Relaxed structures: Pmmm KAuO2(001) on P3221 SiO2(10-11)

6 cells of KAuO2(001) on 2 of SiO2(10-11), with [010] along [2-1-1-3]; the film is strained by +4.4% and +0.0% in the plane and −1.0% along its normal. The learned potential PET-MAD placed the film on the substrate, for up to three pairs of terminations. DFT then relaxed up to 6 Å on each side of the interface, with the rest of the substrate held and the rest of the film rigid, and the same atoms of each slab alone.

The interface (24 Au, 24 K, 120 O and 36 Si atoms), relaxed in r2SCAN+rVV10:
204
Lattice="2.437 6.8404 0 -9.748 0 0 0 0 60.48" pbc="T T F"
O -5.492 2.595 7.786
O -0.618 2.595 7.786
Si -6.115 3.105 9.079
Si -1.241 3.105 9.079
O -6.097 4.836 9.279
O -1.223 4.836 9.279
O -7.676 2.795 9.467
O -2.802 2.795 9.467
Si -6.719 5.871 10.241
Si -1.845 5.871 10.241
O -8.597 0.482 10.337
O -3.723 0.482 10.337
Si -8.653 2.146 10.528
Si -3.78 2.146 10.528
O -5.29 2.668 10.475
O -0.416 2.668 10.475
O -3.141 5.514 11.084
O 1.733 5.514 11.084
O -8.117 2.411 12.036
O -3.243 2.411 12.036
Si -3.751 5.906 12.558
Si 1.123 5.906 12.558
O -6.204 0.659 12.661
O -1.33 0.659 12.661
O -5.261 5.304 12.653
O -0.387 5.304 12.653
Si -7.153 1.862 13.187
Si -2.279 1.862 13.187
O -6.204 3.045 13.732
O -1.33 3.045 13.732
O -7.673 5.252 13.673
O -2.799 5.252 13.673
Si -6.179 4.657 13.859
Si -1.305 4.657 13.859
O -8.073 1.264 14.369
O -3.199 1.264 14.369
O -5.636 5.041 15.327
O -0.762 5.041 15.327
Si -8.616 1.648 15.837
Si -3.742 1.648 15.837
O -5.219 1.033 16.032
O -0.345 1.033 16.032
O -3.767 3.26 15.964
O 1.107 3.26 15.964
Si -4.701 4.455 16.509
Si 0.173 4.455 16.509
O -7.656 1.036 16.985
O -2.782 1.036 16.985
O -3.767 5.65 17.054
O 1.107 5.65 17.054
Si -6.179 0.421 17.18
Si -1.305 0.421 17.18
O -5.636 3.869 17.69
O -0.762 3.869 17.69
O -5.636 0.805 18.649
O -0.762 0.805 18.649
Si -6.179 4.253 19.159
Si -1.305 4.253 19.159
O -6.204 5.864 19.285
O -1.33 5.864 19.285
O -7.656 3.638 19.354
O -2.782 3.638 19.354
Si -9.575 0.219 19.83
Si -4.701 0.219 19.83
O -5.219 3.641 20.307
O -0.345 3.641 20.307
O -8.641 1.414 20.375
O -3.767 1.414 20.375
Si -8.616 3.026 20.502
Si -3.742 3.026 20.502
O -3.199 6.474 21.012
O 1.675 6.474 21.012
O -8.073 3.41 21.97
O -3.199 3.41 21.97
Si -6.292 0.028 22.421
Si -1.407 0.047 22.412
O -5.357 6.256 22.478
O -0.493 6.336 22.498
O -1.334 1.626 22.644
O -6.3 1.597 22.719
Si -7.208 2.85 23.215
Si -2.266 2.851 23.167
O -1.262 4.057 23.539
O -6.162 4.023 23.591
Si -6.151 5.604 23.733
Si -1.284 5.635 23.73
O 1.941 6.164 23.733
O -2.925 6.209 23.771
O -3.145 2.409 24.424
O -8.153 2.502 24.458
O -5.344 6.066 25.05
O -0.479 6.037 25.062
Si 1.108 6.071 25.406
Si -3.771 6.05 25.461
O -3.17 4.628 25.828
Si -3.484 3.009 25.925
O -8.036 4.689 25.902
O -0.875 0.563 26.048
Si -8.388 3.072 25.998
O -5.045 2.852 26.186
O -5.758 0.41 26.327
O -0.166 2.96 26.429
O -7.421 2.314 26.993
O -2.564 2.317 27.014
Si -5.86 1.844 27.236
Si -1.019 1.771 27.236
O -0.606 1.277 28.621
O -5.383 1.75 28.682
K -8.045 1.454 30.286
K -3.986 3.467 30.328
K 0.194 6.227 30.329
O -1.902 4.852 31.639
O 0.976 3.763 31.682
O -4.785 5.945 31.681
O -0.273 0.321 31.764
O -3.123 1.422 31.782
O -5.98 2.533 31.764
Au -0.49 4.275 32.946
Au -3.322 5.42 32.943
Au -7.388 3.174 33.012
Au -6.172 6.518 33.011
Au -1.681 0.894 33.062
Au -4.572 1.951 33.058
O -0.247 0.296 34.349
O -6.005 2.546 34.347
O 0.914 3.75 34.291
O -1.909 4.842 34.255
O -4.729 5.937 34.289
O -3.129 1.42 34.368
K -5.157 0.282 35.868
K -8.001 1.423 35.868
K -1.096 2.563 35.868
K -3.939 3.703 35.868
K -6.782 4.843 35.868
K 0.123 5.983 35.868
O -0.283 0.283 37.419
O -3.126 1.423 37.419
O -5.969 2.563 37.419
O 0.936 3.703 37.419
O -1.907 4.843 37.419
O -4.75 5.983 37.419
Au -1.705 0.853 38.742
Au -4.548 1.993 38.742
Au -7.391 3.133 38.742
Au -0.486 4.273 38.742
Au -3.329 5.413 38.742
Au -6.173 6.553 38.742
O -0.283 0.283 40.066
O -3.126 1.423 40.066
O -5.97 2.563 40.066
O 0.935 3.703 40.066
O -1.908 4.843 40.066
O -4.751 5.983 40.066
K -5.157 0.282 41.617
K -8.001 1.423 41.617
K -1.096 2.563 41.617
K -3.939 3.703 41.617
K -6.782 4.843 41.617
K 0.123 5.983 41.617
O -0.283 0.283 43.168
O -3.126 1.423 43.168
O -5.969 2.563 43.168
O 0.936 3.703 43.168
O -1.907 4.843 43.168
O -4.75 5.983 43.168
Au -1.705 0.853 44.491
Au -4.548 1.993 44.491
Au -7.391 3.133 44.491
Au -0.486 4.273 44.491
Au -3.329 5.413 44.491
Au -6.173 6.553 44.491
O -0.283 0.283 45.814
O -3.126 1.423 45.814
O -5.97 2.563 45.814
O 0.935 3.703 45.814
O -1.908 4.843 45.814
O -4.751 5.983 45.814
K -5.157 0.282 47.366
K -8.001 1.423 47.366
K -1.096 2.563 47.366
K -3.939 3.703 47.366
K -6.782 4.843 47.366
K 0.123 5.983 47.366
O -0.29 0.288 48.921
O -3.134 1.428 48.92
O -5.976 2.568 48.921
O 0.928 3.708 48.92
O -1.915 4.848 48.921
O -4.759 5.988 48.92
Au -1.731 0.807 50.239
Au -4.534 2.055 50.24
Au -7.417 3.087 50.239
Au -0.472 4.335 50.24
Au -3.356 5.367 50.239
Au -6.159 6.616 50.24
O -0.289 0.291 51.559
O -3.133 1.431 51.551
O -5.976 2.571 51.559
O 0.929 3.712 51.551
O -1.914 4.852 51.559
O -4.758 5.992 51.551
K -5.165 0.289 52.734
K -1.103 2.569 52.734
K -6.789 4.849 52.734

The strained slab of Pmmm KAuO2(001) alone (24 Au, 24 K and 48 O atoms), relaxed in r2SCAN+rVV10:
96
Lattice="2.437 6.8404 0 -9.748 0 0 0 0 35.84" pbc="T T F"
K -8.002 1.417 6.835
K -3.94 3.697 6.835
K 0.121 5.977 6.835
O -0.285 0.277 7.992
O -3.128 1.417 7.986
O -5.971 2.557 7.992
O 0.934 3.697 7.986
O -1.91 4.837 7.992
O -4.753 5.977 7.986
Au -1.691 0.89 9.304
Au -4.566 1.943 9.304
Au -7.377 3.17 9.304
Au -0.504 4.223 9.304
Au -3.315 5.45 9.304
Au -6.191 6.503 9.304
O -0.285 0.276 10.62
O -3.128 1.416 10.618
O -5.972 2.556 10.62
O 0.933 3.696 10.618
O -1.91 4.836 10.62
O -4.753 5.976 10.618
K -5.155 0.272 12.171
K -7.998 1.412 12.171
K -1.093 2.552 12.171
K -3.936 3.692 12.171
K -6.78 4.832 12.171
K 0.125 5.972 12.171
O -0.28 0.272 13.723
O -3.124 1.412 13.723
O -5.967 2.552 13.723
O 0.938 3.692 13.723
O -1.905 4.832 13.723
O -4.748 5.972 13.723
Au -1.702 0.842 15.046
Au -4.546 1.982 15.046
Au -7.389 3.122 15.046
Au -0.484 4.262 15.046
Au -3.327 5.402 15.046
Au -6.17 6.542 15.046
O -0.281 0.272 16.369
O -3.124 1.412 16.369
O -5.967 2.552 16.369
O 0.938 3.692 16.369
O -1.906 4.832 16.369
O -4.749 5.972 16.369
K -5.155 0.272 17.92
K -7.998 1.412 17.92
K -1.093 2.552 17.92
K -3.936 3.692 17.92
K -6.78 4.832 17.92
K 0.125 5.972 17.92
O -0.28 0.272 19.471
O -3.124 1.412 19.471
O -5.967 2.552 19.471
O 0.938 3.692 19.471
O -1.905 4.832 19.471
O -4.748 5.972 19.471
Au -1.702 0.842 20.794
Au -4.546 1.982 20.794
Au -7.389 3.122 20.794
Au -0.484 4.262 20.794
Au -3.327 5.402 20.794
Au -6.17 6.542 20.794
O -0.281 0.272 22.117
O -3.124 1.412 22.117
O -5.967 2.552 22.117
O 0.938 3.692 22.117
O -1.906 4.832 22.117
O -4.749 5.972 22.117
K -5.155 0.272 23.669
K -7.998 1.412 23.669
K -1.093 2.552 23.669
K -3.936 3.692 23.669
K -6.78 4.832 23.669
K 0.125 5.972 23.669
O -0.288 0.277 25.224
O -3.132 1.417 25.223
O -5.974 2.557 25.224
O 0.93 3.697 25.223
O -1.912 4.837 25.224
O -4.757 5.977 25.223
Au -1.729 0.796 26.542
Au -4.532 2.045 26.543
Au -7.415 3.076 26.542
Au -0.47 4.325 26.543
Au -3.353 5.356 26.542
Au -6.156 6.605 26.543
O -0.287 0.28 27.862
O -3.13 1.421 27.854
O -5.974 2.561 27.862
O 0.931 3.701 27.854
O -1.912 4.841 27.862
O -4.755 5.981 27.854
K -5.162 0.278 29.037
K -1.101 2.558 29.037
K -6.787 4.838 29.037

The interface (24 Au, 24 K, 120 O and 36 Si atoms), relaxed in r2SCAN+rVV10:
204
Lattice="2.437 6.8404 0 -9.748 0 0 0 0 57.6" pbc="T T F"
O -6.531 0.142 7.21
O -1.657 0.142 7.21
O -6.568 5.485 7.357
O -1.694 5.485 7.357
Si -2.732 6.693 7.82
Si 2.142 6.693 7.82
O -8.046 3.316 7.942
O -3.172 3.316 7.942
Si -6.868 4.304 8.4
Si -1.994 4.304 8.4
O -9.238 1.047 8.554
O -4.364 1.047 8.554
Si -4.204 2.579 8.947
Si 0.67 2.579 8.947
O -5.615 3.442 8.964
O -0.741 3.442 8.964
O -7.765 5.482 9.399
O -2.891 5.482 9.399
O -8.293 2.608 10.397
O -3.419 2.608 10.397
O -6.335 0.697 10.768
O -1.461 0.697 10.768
Si -3.702 5.924 10.789
Si 1.172 5.924 10.789
O -5.158 5.261 10.99
O -0.284 5.261 10.99
Si -7.229 1.904 11.407
Si -2.355 1.904 11.407
O -6.204 3.045 11.986
O -1.33 3.045 11.986
O -7.618 5.372 11.965
O -2.744 5.372 11.965
Si -6.179 4.657 12.112
Si -1.305 4.657 12.112
O -8.073 1.264 12.622
O -3.199 1.264 12.622
O -5.636 5.041 13.581
O -0.762 5.041 13.581
Si -8.616 1.648 14.091
Si -3.742 1.648 14.091
O -3.767 3.26 14.217
O 1.107 3.26 14.217
O -5.219 1.033 14.286
O -0.345 1.033 14.286
Si -4.701 4.455 14.762
Si 0.173 4.455 14.762
O -7.656 1.036 15.239
O -2.782 1.036 15.239
O -3.767 5.65 15.307
O 1.107 5.65 15.307
Si -6.179 0.421 15.434
Si -1.305 0.421 15.434
O -5.636 3.869 15.944
O -0.762 3.869 15.944
O -5.636 0.805 16.902
O -0.762 0.805 16.902
Si -6.179 4.253 17.412
Si -1.305 4.253 17.412
O -6.204 5.864 17.539
O -1.33 5.864 17.539
O -7.656 3.638 17.607
O -2.782 3.638 17.607
Si -9.575 0.219 18.084
Si -4.701 0.219 18.084
O -8.641 1.414 18.629
O -3.767 1.414 18.629
O -5.219 3.641 18.561
O -0.345 3.641 18.561
Si -8.616 3.026 18.756
Si -3.742 3.026 18.756
O -3.199 6.474 19.265
O 1.675 6.474 19.265
O -8.073 3.41 20.224
O -3.199 3.41 20.224
Si -3.79 6.696 20.742
O -5.145 5.802 20.768
Si 1.113 6.707 20.755
O -0.254 5.84 20.892
O -6.499 1.428 21.031
O -1.636 1.43 21.045
Si -7.381 2.702 21.513
Si -2.536 2.693 21.52
O -7.546 6.174 21.822
O -2.689 6.172 21.823
Si -6.111 5.451 22.028
Si -1.286 5.426 22.058
O -6.414 3.849 22.166
O -1.56 3.83 22.178
O -8.554 2.139 22.484
O -3.697 2.156 22.518
O -5.296 6.105 23.257
O -0.516 5.89 23.473
O -0.868 1.087 23.941
O -5.745 1.091 23.957
Si -4.393 2.014 24.001
Si 0.528 1.983 23.97
Si -7.025 0.179 24.421
Si -2.126 0.238 24.492
O 0.36 3.473 24.512
O -4.563 3.479 24.605
O -8.171 1.209 24.915
O -3.301 1.233 24.915
Si -0.476 4.713 25.09
O -1.878 4.468 25.626
O 0.555 5.916 25.581
O -4.256 5.953 25.58
Si -5.111 4.548 25.708
O -6.616 4.534 25.983
K -6.322 0.913 28.024
K -2.241 3.207 28.013
K 1.844 5.447 28.07
O -1.425 0.93 29.26
O -4.29 2.048 29.262
O -7.136 3.153 29.286
O -0.223 4.306 29.278
O -3.07 5.476 29.267
O -5.889 6.631 29.276
Au 0.003 0.389 30.57
Au -2.868 1.452 30.561
Au -5.693 2.641 30.579
Au 1.181 3.701 30.584
Au -1.634 4.923 30.571
Au -4.496 6.008 30.579
O -1.439 0.915 31.878
O -4.273 2.043 31.883
O -7.126 3.172 31.898
O -0.229 4.323 31.89
O -3.063 5.462 31.889
O -5.908 6.613 31.89
K -6.312 0.904 33.433
K 0.593 2.044 33.433
K -2.25 3.184 33.433
K -5.093 4.324 33.433
K 1.811 5.464 33.433
K -1.032 6.604 33.433
O -1.437 0.904 34.984
O -4.281 2.044 34.984
O -7.124 3.184 34.984
O -0.219 4.324 34.984
O -3.062 5.465 34.984
O -5.905 6.605 34.984
Au -0.016 0.334 36.307
Au -2.86 1.474 36.307
Au -5.703 2.614 36.307
Au 1.202 3.754 36.307
Au -1.641 4.894 36.307
Au -4.484 6.034 36.307
O -1.438 0.904 37.631
O -4.281 2.044 37.631
O -7.124 3.184 37.631
O -0.22 4.324 37.631
O -3.063 5.464 37.631
O -5.906 6.604 37.631
K -6.312 0.904 39.182
K 0.593 2.044 39.182
K -2.25 3.184 39.182
K -5.093 4.324 39.182
K 1.811 5.464 39.182
K -1.032 6.604 39.182
O -1.437 0.904 40.733
O -4.281 2.044 40.733
O -7.124 3.184 40.733
O -0.219 4.324 40.733
O -3.062 5.465 40.733
O -5.905 6.605 40.733
Au -0.016 0.334 42.056
Au -2.86 1.474 42.056
Au -5.703 2.614 42.056
Au 1.202 3.754 42.056
Au -1.641 4.894 42.056
Au -4.484 6.034 42.056
O -1.438 0.904 43.379
O -4.281 2.044 43.379
O -7.124 3.184 43.379
O -0.22 4.324 43.379
O -3.063 5.464 43.379
O -5.906 6.604 43.379
K -6.312 0.904 44.931
K 0.593 2.044 44.931
K -2.25 3.184 44.931
K -5.093 4.324 44.931
K 1.811 5.464 44.931
K -1.032 6.604 44.931
O -1.446 0.909 46.485
O -4.288 2.049 46.486
O -7.132 3.189 46.485
O -0.226 4.329 46.486
O -3.07 5.47 46.485
O -5.913 6.609 46.486
Au -0.043 0.288 47.804
Au -2.846 1.537 47.804
Au -5.729 2.568 47.804
Au 1.216 3.817 47.804
Au -1.667 4.849 47.804
Au -4.47 6.097 47.804
O -1.444 0.913 49.116
O -4.287 2.053 49.124
O -7.131 3.193 49.116
O -0.226 4.333 49.124
O -3.069 5.473 49.116
O -5.912 6.613 49.124
K 0.585 2.05 50.299
K -5.101 4.331 50.299
K -1.039 6.611 50.299
